Relaxed structures: Fm-3m PbSe(100) on Pnnm RuP2(101)

2 cells of PbSe(100) on 1 of RuP2(101), with [010] along [10-1]; the film is strained by −4.1% and −4.5% in the plane and +1.1% along its normal. The learned potential PET-MAD placed the film on the substrate, for up to three pairs of terminations. DFT then relaxed up to 6 Å on each side of the interface, with the rest of the substrate held and the rest of the film rigid, and the same atoms of each slab alone.

The interface (36 P, 16 Pb, 18 Ru and 16 Se atoms), relaxed in r2SCAN+rVV10:
86
Lattice="5.8654 0 0 0 5.8914 0 0 0 60.48" pbc="T T F"
P 4.821 3.719 7.685
P 1.887 5.123 7.679
Ru 2.664 3.01 8.089
Ru 5.599 5.83 8.088
P 3.401 0.756 8.195
P 0.467 2.193 8.197
P 3.39 3.682 10.089
P 0.46 5.158 10.089
Ru 4.109 0.007 10.514
Ru 1.174 2.941 10.514
P 1.914 0.751 10.888
P 4.843 2.196 10.889
P 1.951 3.69 12.586
P 4.884 5.147 12.586
Ru 2.672 0 12.993
Ru 5.605 2.946 12.993
P 0.46 0.744 13.401
P 3.392 2.201 13.401
P 0.528 3.69 15.1
P 3.461 5.147 15.1
Ru 1.249 0 15.507
Ru 4.182 2.946 15.507
P 4.902 0.744 15.915
P 1.97 2.201 15.915
P 4.971 3.69 17.614
P 2.038 5.147 17.614
Ru 5.692 0 18.022
Ru 2.759 2.946 18.022
P 3.479 0.744 18.429
P 0.547 2.201 18.429
P 3.548 3.69 20.128
P 0.615 5.147 20.128
Ru 4.269 0 20.536
Ru 1.336 2.946 20.536
P 2.057 0.744 20.944
P 4.989 2.201 20.944
P 2.125 3.69 22.642
P 5.058 5.147 22.642
Ru 2.846 0 23.05
Ru 5.779 2.946 23.05
P 0.634 0.744 23.458
P 3.566 2.201 23.458
P 0.695 3.691 25.155
P 3.628 5.146 25.155
Ru 4.364 2.954 25.564
Ru 1.432 5.883 25.564
P 5.071 0.755 25.96
P 2.138 2.19 25.959
P 5.001 3.732 27.771
P 2.069 5.105 27.772
Ru 5.758 0.053 28.024
Ru 2.825 2.892 28.024
P 3.578 0.724 28.465
P 0.644 2.221 28.465
Pb 3.17 3.095 30.784
Pb 0.237 5.739 30.783
Se 3.15 0.13 31.089
Se 0.217 2.813 31.087
Se 3.152 2.973 34.029
Se 0.22 5.864 34.03
Pb 3.159 0.039 34.074
Pb 0.226 2.905 34.074
Pb 0.222 0 37.152
Se 3.154 0 37.152
Se 0.222 2.946 37.152
Pb 3.154 2.946 37.152
Se 0.222 0 40.258
Pb 3.154 0 40.258
Pb 0.222 2.946 40.258
Se 3.154 2.946 40.258
Pb 0.222 0 43.364
Se 3.154 0 43.364
Se 0.222 2.946 43.364
Pb 3.154 2.946 43.364
Se 0.222 0 46.47
Pb 3.154 0 46.47
Pb 0.222 2.946 46.47
Se 3.154 2.946 46.47
Se 0.229 2.94 49.686
Pb 3.16 2.942 49.671
Pb 0.227 5.888 49.671
Se 3.162 5.886 49.686
Pb 0.218 2.945 52.63
Se 3.155 2.945 52.607
Se 0.222 5.891 52.607
Pb 3.151 5.891 52.63

The strained slab of Fm-3m PbSe(100) alone (16 Pb and 16 Se atoms), relaxed in r2SCAN+rVV10:
32
Lattice="5.8654 0 0 0 5.8914 0 0 0 35.84" pbc="T T F"
Pb 0.234 0 7.145
Se 0.234 2.945 7.108
Pb 3.169 2.946 7.146
Se 3.166 5.89 7.108
Se 0.229 0.004 10.101
Pb 3.161 0.004 10.079
Pb 0.228 2.949 10.079
Se 3.161 2.95 10.102
Pb 0.231 0.003 13.262
Se 3.164 0.003 13.262
Se 0.231 2.949 13.262
Pb 3.164 2.949 13.262
Se 0.231 0.003 16.368
Pb 3.164 0.003 16.368
Pb 0.231 2.949 16.368
Se 3.164 2.949 16.368
Pb 0.231 0.003 19.474
Se 3.164 0.003 19.474
Se 0.231 2.949 19.474
Pb 3.164 2.949 19.474
Se 0.231 0.003 22.579
Pb 3.164 0.003 22.579
Pb 0.231 2.949 22.579
Se 3.164 2.949 22.579
Se 0.239 2.943 25.796
Pb 3.169 2.945 25.781
Pb 0.237 5.891 25.781
Se 3.172 5.889 25.796
Se 0.232 0.002 28.716
Pb 3.16 0.002 28.74
Pb 0.227 2.948 28.74
Se 3.165 2.948 28.716
